Relaxed structures: P63/mmc MoTe2(0001) on Fdd2 Sr3P4(010)

8 cells of MoTe2(0001) on 2 of Sr3P4(010), with [1-100] along [001]; the film is strained by +0.6% and −5.0% in the plane and +2.0% along its normal. The learned potential PET-MAD placed the film on the substrate, for up to three pairs of terminations. DFT then relaxed up to 6 Å on each side of the interface, with the rest of the substrate held and the rest of the film rigid, and the same atoms of each slab alone.

The interface (32 Mo, 48 P, 36 Sr and 64 Te atoms), relaxed in r2SCAN+rVV10:
180
Lattice="5.837 0 0 0 14.2711 0 0 0 67.2" pbc="T T F"
Sr 5.723 0.204 7.313
P 2.808 1.28 7.291
Sr 2.804 7.339 7.313
P 5.727 8.416 7.291
P 1.488 4.746 8.504
P 4.407 11.881 8.504
P 1.476 2.476 8.603
P 4.395 9.612 8.603
Sr 4.351 3.476 8.791
Sr 1.432 10.611 8.791
P 2.854 5.839 9.941
P 5.773 12.974 9.941
Sr 5.805 7.068 10.052
Sr 2.886 14.204 10.052
Sr 1.475 3.547 11.535
Sr 4.394 10.682 11.535
P 4.332 2.248 11.639
P 1.413 9.384 11.639
Sr 5.815 0 12.972
P 2.909 1.151 12.952
P 5.828 5.984 12.991
Sr 2.897 7.136 12.972
P 5.828 8.287 12.952
P 2.909 13.12 12.991
P 1.404 4.876 14.308
P 4.322 12.012 14.308
Sr 4.386 3.6 14.39
Sr 1.467 10.736 14.39
Sr 2.927 0.033 15.893
Sr 0.008 7.168 15.893
P 5.782 1.308 15.975
P 2.863 8.444 15.975
P 4.368 2.417 17.291
Sr 1.438 3.568 17.311
P 4.368 4.719 17.33
P 1.45 9.552 17.291
Sr 4.356 10.703 17.311
P 1.45 11.854 17.33
P 5.782 5.827 18.647
P 2.863 12.963 18.647
Sr 2.927 7.103 18.729
Sr 0.008 14.238 18.729
Sr 4.386 3.535 20.232
Sr 1.467 10.671 20.232
P 1.404 2.259 20.313
P 4.322 9.395 20.313
Sr 2.897 0 21.65
P 5.828 1.151 21.63
Sr 5.815 7.136 21.65
P 2.909 8.287 21.63
P 2.909 5.984 21.669
P 5.828 13.12 21.669
P 4.322 4.876 22.986
P 1.404 12.012 22.986
Sr 1.467 3.6 23.068
Sr 4.386 10.736 23.068
Sr 0.008 0.033 24.57
Sr 2.927 7.168 24.57
P 2.863 1.308 24.652
P 5.782 8.444 24.652
P 1.45 2.417 25.969
Sr 4.356 3.568 25.988
P 1.45 4.719 26.008
P 4.368 9.552 25.969
Sr 1.438 10.703 25.988
P 4.368 11.854 26.008
P 2.87 5.821 27.326
P 5.796 12.963 27.32
Sr 0.014 7.121 27.409
Sr 2.945 14.252 27.43
Sr 1.434 3.497 28.895
Sr 4.362 10.638 28.888
P 4.32 2.272 29.036
P 1.378 9.413 29.036
Sr 2.844 7.082 30.225
P 5.76 6.025 30.291
Sr 5.829 14.199 30.255
P 2.934 1.148 30.424
P 5.803 8.298 30.412
P 2.93 13.143 30.366
P 1.27 4.899 31.605
P 4.329 11.969 31.595
Sr 4.197 3.741 31.706
Sr 1.407 10.821 31.733
Te 5.621 6.994 34.613
Te 2.697 8.796 34.615
Te 2.684 12.418 34.63
Te 5.622 14.185 34.634
Te 2.711 1.69 34.68
Te 5.63 3.437 34.736
Te 2.738 5.221 34.682
Te 5.6 10.594 34.659
Mo 1.746 7.016 36.448
Mo 4.674 8.781 36.449
Mo 4.665 12.401 36.44
Mo 4.668 1.638 36.522
Mo 1.78 3.465 36.511
Mo 4.705 5.264 36.519
Mo 1.77 10.598 36.453
Mo 1.736 14.175 36.492
Te 2.694 1.665 38.336
Te 5.627 3.451 38.327
Te 2.709 5.268 38.316
Te 5.641 7.051 38.311
Te 2.702 8.81 38.267
Te 5.614 10.596 38.255
Te 2.704 12.373 38.284
Te 5.614 14.13 38.324
Te 4.692 1.669 41.829
Te 1.773 3.453 41.829
Te 4.692 5.237 41.829
Te 1.773 7.021 41.829
Te 4.692 8.805 41.829
Te 1.773 10.589 41.829
Te 4.692 12.372 41.829
Te 1.773 14.156 41.829
Mo 2.721 1.669 43.652
Mo 5.64 3.453 43.652
Mo 2.721 5.237 43.652
Mo 5.64 7.02 43.652
Mo 2.721 8.804 43.652
Mo 5.64 10.588 43.652
Mo 2.721 12.372 43.652
Mo 5.64 14.156 43.652
Te 4.691 1.67 45.476
Te 1.773 3.454 45.476
Te 4.691 5.237 45.476
Te 1.773 7.021 45.476
Te 4.691 8.805 45.476
Te 1.773 10.589 45.476
Te 4.691 12.373 45.476
Te 1.773 14.157 45.476
Te 2.714 1.671 49.087
Te 5.633 3.455 49.087
Te 2.714 5.239 49.087
Te 5.633 7.023 49.087
Te 2.714 8.807 49.087
Te 5.633 10.591 49.087
Te 2.714 12.375 49.087
Te 5.633 14.158 49.087
Mo 4.684 1.672 50.91
Mo 1.766 3.456 50.91
Mo 4.684 5.24 50.91
Mo 1.766 7.024 50.91
Mo 4.684 8.808 50.91
Mo 1.766 10.591 50.91
Mo 4.684 12.375 50.91
Mo 1.766 14.159 50.91
Te 2.716 1.67 52.734
Te 5.635 3.454 52.734
Te 2.716 5.238 52.734
Te 5.635 7.022 52.734
Te 2.716 8.806 52.734
Te 5.635 10.59 52.734
Te 2.716 12.374 52.734
Te 5.635 14.158 52.734
Te 4.692 1.662 56.27
Te 1.774 3.446 56.27
Te 4.692 5.229 56.27
Te 1.774 7.013 56.27
Te 4.692 8.797 56.27
Te 1.774 10.581 56.27
Te 4.692 12.365 56.27
Te 1.774 14.149 56.27
Mo 2.719 1.662 58.093
Mo 5.638 3.446 58.093
Mo 2.719 5.23 58.093
Mo 5.638 7.014 58.093
Mo 2.719 8.798 58.093
Mo 5.638 10.582 58.093
Mo 2.719 12.365 58.093
Mo 5.638 14.149 58.093
Te 4.692 1.662 59.911
Te 1.774 3.446 59.911
Te 4.692 5.23 59.911
Te 1.774 7.014 59.911
Te 4.692 8.797 59.911
Te 1.774 10.581 59.911
Te 4.692 12.365 59.911
Te 1.774 14.149 59.911

The strained slab of P63/mmc MoTe2(0001) alone (32 Mo and 64 Te atoms), relaxed in r2SCAN+rVV10:
96
Lattice="5.837 0 0 0 14.2711 0 0 0 38.4" pbc="T T F"
Te 2.712 1.696 6.575
Te 5.63 3.479 6.575
Te 2.712 5.263 6.575
Te 5.63 7.047 6.575
Te 2.712 8.831 6.575
Te 5.63 10.615 6.575
Te 2.711 12.399 6.575
Te 5.63 14.183 6.575
Mo 4.68 1.698 8.395
Mo 1.762 3.482 8.395
Mo 4.681 5.266 8.395
Mo 1.762 7.05 8.395
Mo 4.681 8.834 8.395
Mo 1.762 10.617 8.395
Mo 4.68 12.401 8.395
Mo 1.762 14.185 8.395
Te 2.709 1.698 10.219
Te 5.628 3.48 10.218
Te 2.71 5.265 10.218
Te 5.628 7.049 10.218
Te 2.709 8.832 10.218
Te 5.627 10.617 10.218
Te 2.708 12.4 10.218
Te 5.628 14.184 10.219
Te 4.679 1.691 13.743
Te 1.761 3.475 13.743
Te 4.679 5.259 13.743
Te 1.761 7.043 13.743
Te 4.679 8.827 13.743
Te 1.761 10.611 13.743
Te 4.679 12.395 13.743
Te 1.761 14.178 13.743
Mo 2.709 1.691 15.566
Mo 5.628 3.475 15.566
Mo 2.709 5.259 15.566
Mo 5.628 7.042 15.566
Mo 2.709 8.826 15.566
Mo 5.628 10.61 15.566
Mo 2.709 12.394 15.566
Mo 5.628 14.178 15.566
Te 4.679 1.692 17.39
Te 1.76 3.476 17.39
Te 4.679 5.26 17.39
Te 1.76 7.043 17.39
Te 4.679 8.827 17.39
Te 1.76 10.611 17.39
Te 4.679 12.395 17.39
Te 1.76 14.179 17.39
Te 2.701 1.693 21.001
Te 5.62 3.477 21.001
Te 2.701 5.261 21.001
Te 5.62 7.045 21.001
Te 2.701 8.829 21.001
Te 5.62 10.613 21.001
Te 2.701 12.397 21.001
Te 5.62 14.181 21.001
Mo 4.672 1.694 22.824
Mo 1.753 3.478 22.824
Mo 4.672 5.262 22.824
Mo 1.753 7.046 22.824
Mo 4.672 8.83 22.824
Mo 1.753 10.614 22.824
Mo 4.672 12.397 22.824
Mo 1.753 14.181 22.824
Te 2.704 1.692 24.649
Te 5.622 3.476 24.649
Te 2.704 5.26 24.649
Te 5.622 7.044 24.649
Te 2.704 8.828 24.649
Te 5.622 10.612 24.649
Te 2.704 12.396 24.649
Te 5.622 14.18 24.649
Te 4.68 1.684 28.184
Te 1.761 3.468 28.184
Te 4.68 5.251 28.184
Te 1.761 7.035 28.184
Te 4.68 8.819 28.184
Te 1.761 10.603 28.184
Te 4.68 12.387 28.184
Te 1.761 14.171 28.184
Mo 2.707 1.684 30.007
Mo 5.625 3.468 30.007
Mo 2.707 5.252 30.007
Mo 5.625 7.036 30.007
Mo 2.707 8.82 30.007
Mo 5.625 10.604 30.007
Mo 2.707 12.388 30.007
Mo 5.625 14.171 30.007
Te 4.68 1.684 31.825
Te 1.761 3.468 31.825
Te 4.68 5.252 31.825
Te 1.761 7.036 31.825
Te 4.68 8.82 31.825
Te 1.761 10.604 31.825
Te 4.68 12.387 31.825
Te 1.761 14.171 31.825
